Relaxed crystal structures

TiRuSi (Ima2), relaxed in PBE:
{"group": "Ima2", "cell": {"a": 7.087, "b": 11.199, "c": 6.491}, "sites": [["Ti", "4b", 0.25, 0.004, 0], ["Ti", "4b", 0.25, 0.2234, 0.3532], ["Ti", "4b", 0.25, 0.6954, 0.8796], ["Ru", "4a", 0, 0, 0.3297], ["Ru", "8c", 0.0352, 0.6263, 0.2071], ["Si", "4b", 0.25, 0.0313, 0.5904], ["Si", "8c", 0.0069, 0.6674, 0.5787]]}

Ru2TiSi (Fm-3m), relaxed in PBE:
{"group": "Fm-3m", "cell": {"a": 5.997}, "sites": [["Ru", "8c", 0.25, 0.25, 0.25], ["Ti", "4b", 0.5, 0.5, 0.5], ["Si", "4a", 0, 0, 0]]}

LuTiSi (P4/nmm), relaxed in PBE:
{"group": "P4/nmm", "origin": 2, "cell": {"a": 3.98, "c": 7.4}, "sites": [["Ti", "2a", 0.75, 0.25, 0], ["Lu", "2c", 0.25, 0.25, 0.6554], ["Si", "2c", 0.25, 0.25, 0.2468]]}

ScTiSi (P4/nmm), relaxed in PBE:
{"group": "P4/nmm", "origin": 2, "cell": {"a": 3.885, "c": 7.226}, "sites": [["Ti", "2a", 0.75, 0.25, 0], ["Sc", "2c", 0.25, 0.25, 0.6545], ["Si", "2c", 0.25, 0.25, 0.2571]]}

TiRe2Si (Fm-3m), relaxed in PBE:
{"group": "Fm-3m", "cell": {"a": 6.099}, "sites": [["Re", "8c", 0.25, 0.25, 0.25], ["Ti", "4b", 0.5, 0.5, 0.5], ["Si", "4a", 0, 0, 0]]}

ZrTiSi (P-62m), relaxed in PBE:
{"group": "P-62m", "cell": {"a": 7.041, "c": 3.704}, "sites": [["Zr", "3g", 0.5935, 0, 0.5], ["Ti", "3f", 0.2483, 0, 0], ["Si", "2c", "1/3", "2/3", 0], ["Si", "1b", 0, 0, 0.5]]}

HfTiSi (P-62m), relaxed in PBE:
{"group": "P-62m", "cell": {"a": 7.006, "c": 3.659}, "sites": [["Hf", "3g", 0.5944, 0, 0.5], ["Ti", "3f", 0.2498, 0, 0], ["Si", "2c", "1/3", "2/3", 0], ["Si", "1b", 0, 0, 0.5]]}

Sc3Ti2Si3 (P63/mcm), relaxed in PBE:
{"group": "P6_3/mcm", "cell": {"a": 7.764, "c": 5.424}, "sites": [["Ti", "4d", "1/3", "2/3", 0], ["Sc", "6g", 0.243, 0, 0.25], ["Si", "6g", 0.5969, 0, 0.25]]}

Sc2Ti3Si3 (P63/mcm), relaxed in PBE:
{"group": "P6_3/mcm", "cell": {"a": 7.608, "c": 5.455}, "sites": [["Sc", "4d", "1/3", "2/3", 0], ["Ti", "6g", 0.2474, 0, 0.25], ["Si", "6g", 0.6184, 0, 0.25]]}

TiNbSi (P-62m), relaxed in PBE:
{"group": "P-62m", "cell": {"a": 7.035, "c": 3.439}, "sites": [["Ti", "3g", 0.6072, 0, 0.5], ["Nb", "3f", 0.2652, 0, 0], ["Si", "2c", "1/3", "2/3", 0], ["Si", "1b", 0, 0, 0.5]]}

HfTiSi (I4/mmm), relaxed in PBE:
{"group": "I4/mmm", "cell": {"a": 3.756, "c": 14.659}, "sites": [["Ti", "4c", 0, 0.5, 0], ["Hf", "4e", 0, 0, 0.3208], ["Si", "4e", 0, 0, 0.1313]]}

ScTiSi (P-62m), relaxed in PBE:
{"group": "P-62m", "cell": {"a": 6.994, "c": 3.823}, "sites": [["Sc", "3g", 0.5913, 0, 0.5], ["Ti", "3f", 0.245, 0, 0], ["Si", "2c", "1/3", "2/3", 0], ["Si", "1b", 0, 0, 0.5]]}
